Relaxed surfaces of Fe3Co2 (R-3m)

Miller indices refer to the conventional cell with roughly a = 4.0 Å, c = 12.4 Å. A slab's termination, or an adsorbate's site, needn't be the most stable one. Unless it was free, the lattice is the bulk crystal's, which may come from another functional.

A (11-20) slab (10 Co and 15 Fe atoms, net moment 58.8 μB), relaxed in RPBE:
25
Lattice="4.7721 0 0 1.3139 6.1278 0 0 0 22.2648" pbc="T T F"
Fe 0 0 7.076
Fe 2.209 1.246 7.072
Fe 3.877 4.882 7.072
Co 4.365 2.444 7.169
Co 1.721 3.684 7.169
Co 3.474 0.611 9.09
Fe 0.866 1.819 9.098
Fe 3.043 3.064 9.098
Fe 5.22 4.309 9.098
Co 2.612 5.516 9.09
Fe 0 0 11.132
Fe 2.191 1.232 11.132
Co 4.344 2.446 11.132
Co 1.742 3.681 11.132
Fe 3.895 4.896 11.132
Co 3.474 0.611 13.175
Fe 0.866 1.819 13.167
Fe 3.043 3.064 13.167
Fe 5.22 4.309 13.167
Co 2.612 5.516 13.175
Co 4.365 2.444 15.096
Co 1.721 3.684 15.096
Fe 0 0 15.189
Fe 2.209 1.246 15.193
Fe 3.877 4.882 15.193

A (11-20) slab with O added as an adsorbate (20 Co, 30 Fe and 1 O atoms, net moment 117.8 μB), relaxed in RPBE with the first 30 atoms held:
51
Lattice="-3.4582 6.1278 0 -6.0861 -6.1278 0 0 0 22.2648" pbc="T T F"
Fe -6.982 -1.246 5.822
Fe -2.209 -1.246 5.822
Fe -4.772 0 5.826
Fe 0 0 5.826
Fe -7.335 1.246 5.822
Fe -2.563 1.246 5.822
Co -6.493 -3.684 5.919
Co -4.365 -2.444 5.919
Co -5.179 2.444 5.919
Co -3.051 3.684 5.919
Fe -5.22 -4.309 7.848
Fe -3.043 -3.064 7.848
Fe -5.638 -1.819 7.848
Co -8.246 -0.611 7.84
Co -3.474 -0.611 7.84
Co -6.071 0.611 7.84
Co -1.298 0.611 7.84
Fe -3.906 1.819 7.848
Fe -1.729 3.064 7.848
Fe -4.324 4.309 7.848
Co -6.514 -3.681 9.882
Co -4.344 -2.446 9.882
Fe -6.963 -1.232 9.882
Fe -2.191 -1.232 9.882
Fe -4.772 0 9.882
Fe 0 0 9.882
Fe -7.353 1.232 9.882
Fe -2.581 1.232 9.882
Co -5.2 2.446 9.882
Co -3.03 3.681 9.882
Fe -5.218 -4.316 11.926
Fe -7.811 -3.06 11.901
Fe -5.645 -1.816 11.921
Co -8.248 -0.611 11.919
Co -3.472 -0.613 11.917
Co -6.076 0.616 11.93
Co -1.293 0.602 11.931
Fe -3.906 1.821 11.908
Fe -6.505 3.057 11.915
Fe -4.322 4.313 11.913
Co -6.511 -3.65 13.82
Co -4.368 -2.436 13.832
Co -5.174 2.452 13.838
Co -3.055 3.633 13.822
Fe -2.209 -1.247 13.93
Fe -4.747 0.007 13.908
Fe -2.558 1.236 13.923
Fe -6.957 -1.229 14.012
Fe -0.02 0.027 14.012
Fe -7.308 1.309 14.026
O -8.019 -0.09 15.12

A (11-20) slab with O added as an adsorbate (20 Co, 30 Fe and 1 O atoms, net moment 117.8 μB), relaxed in RPBE with the first 30 atoms held:
51
Lattice="-3.4582 6.1278 0 -6.0861 -6.1278 0 0 0 22.2648" pbc="T T F"
Fe -6.982 -1.246 5.822
Fe -2.209 -1.246 5.822
Fe -4.772 0 5.826
Fe 0 0 5.826
Fe -7.335 1.246 5.822
Fe -2.563 1.246 5.822
Co -6.493 -3.684 5.919
Co -4.365 -2.444 5.919
Co -5.179 2.444 5.919
Co -3.051 3.684 5.919
Fe -5.22 -4.309 7.848
Fe -3.043 -3.064 7.848
Fe -5.638 -1.819 7.848
Co -8.246 -0.611 7.84
Co -3.474 -0.611 7.84
Co -6.071 0.611 7.84
Co -1.298 0.611 7.84
Fe -3.906 1.819 7.848
Fe -1.729 3.064 7.848
Fe -4.324 4.309 7.848
Co -6.514 -3.681 9.882
Co -4.344 -2.446 9.882
Fe -6.963 -1.232 9.882
Fe -2.191 -1.232 9.882
Fe -4.772 0 9.882
Fe 0 0 9.882
Fe -7.353 1.232 9.882
Fe -2.581 1.232 9.882
Co -5.2 2.446 9.882
Co -3.03 3.681 9.882
Fe -5.22 -4.308 11.912
Fe -7.816 -3.061 11.904
Fe -5.638 -1.811 11.918
Co -8.242 -0.605 11.926
Co -3.474 -0.611 11.924
Co -6.069 0.613 11.916
Co -1.297 0.613 11.914
Fe -3.918 1.821 11.932
Fe -6.493 3.058 11.926
Fe -4.323 4.306 11.913
Co -6.486 -3.675 13.826
Co -4.37 -2.431 13.831
Co -3.039 3.682 13.83
Fe -2.207 -1.25 13.917
Fe -0.006 0 13.929
Fe -2.533 1.244 13.923
Co -5.161 2.47 13.928
Fe -6.992 -1.267 13.959
Fe -4.72 -0.017 13.996
Fe -7.384 1.264 13.983
O -5.873 0.996 15.084

A (11-20) slab (20 Co and 30 Fe atoms, net moment 117.4 μB), relaxed in RPBE with the first 30 atoms held:
50
Lattice="-3.4582 6.1278 0 -6.0861 -6.1278 0 0 0 22.2648" pbc="T T F"
Fe -6.982 -1.246 5.822
Fe -2.209 -1.246 5.822
Fe -4.772 0 5.826
Fe 0 0 5.826
Fe -7.335 1.246 5.822
Fe -2.563 1.246 5.822
Co -6.493 -3.684 5.919
Co -4.365 -2.444 5.919
Co -5.179 2.444 5.919
Co -3.051 3.684 5.919
Fe -5.22 -4.309 7.848
Fe -3.043 -3.064 7.848
Fe -5.638 -1.819 7.848
Co -8.246 -0.611 7.84
Co -3.474 -0.611 7.84
Co -6.071 0.611 7.84
Co -1.298 0.611 7.84
Fe -3.906 1.819 7.848
Fe -1.729 3.064 7.848
Fe -4.324 4.309 7.848
Co -6.514 -3.681 9.882
Co -4.344 -2.446 9.882
Fe -6.963 -1.232 9.882
Fe -2.191 -1.232 9.882
Fe -4.772 0 9.882
Fe 0 0 9.882
Fe -7.353 1.232 9.882
Fe -2.581 1.232 9.882
Co -5.2 2.446 9.882
Co -3.03 3.681 9.882
Fe -5.22 -4.308 11.916
Fe -3.043 -3.063 11.914
Fe -5.638 -1.817 11.915
Co -8.245 -0.61 11.923
Co -3.473 -0.61 11.923
Co -6.071 0.613 11.924
Co -1.298 0.612 11.924
Fe -3.906 1.82 11.915
Fe -1.729 3.065 11.914
Fe -4.323 4.31 11.916
Co -6.494 -3.68 13.844
Co -4.366 -2.442 13.844
Co -5.178 2.447 13.845
Co -3.049 3.684 13.843
Fe -6.086 -6.125 13.938
Fe -6.979 -1.243 13.941
Fe -2.21 -1.244 13.939
Fe -4.77 0.003 13.935
Fe -7.334 1.25 13.944
Fe -2.562 1.248 13.94
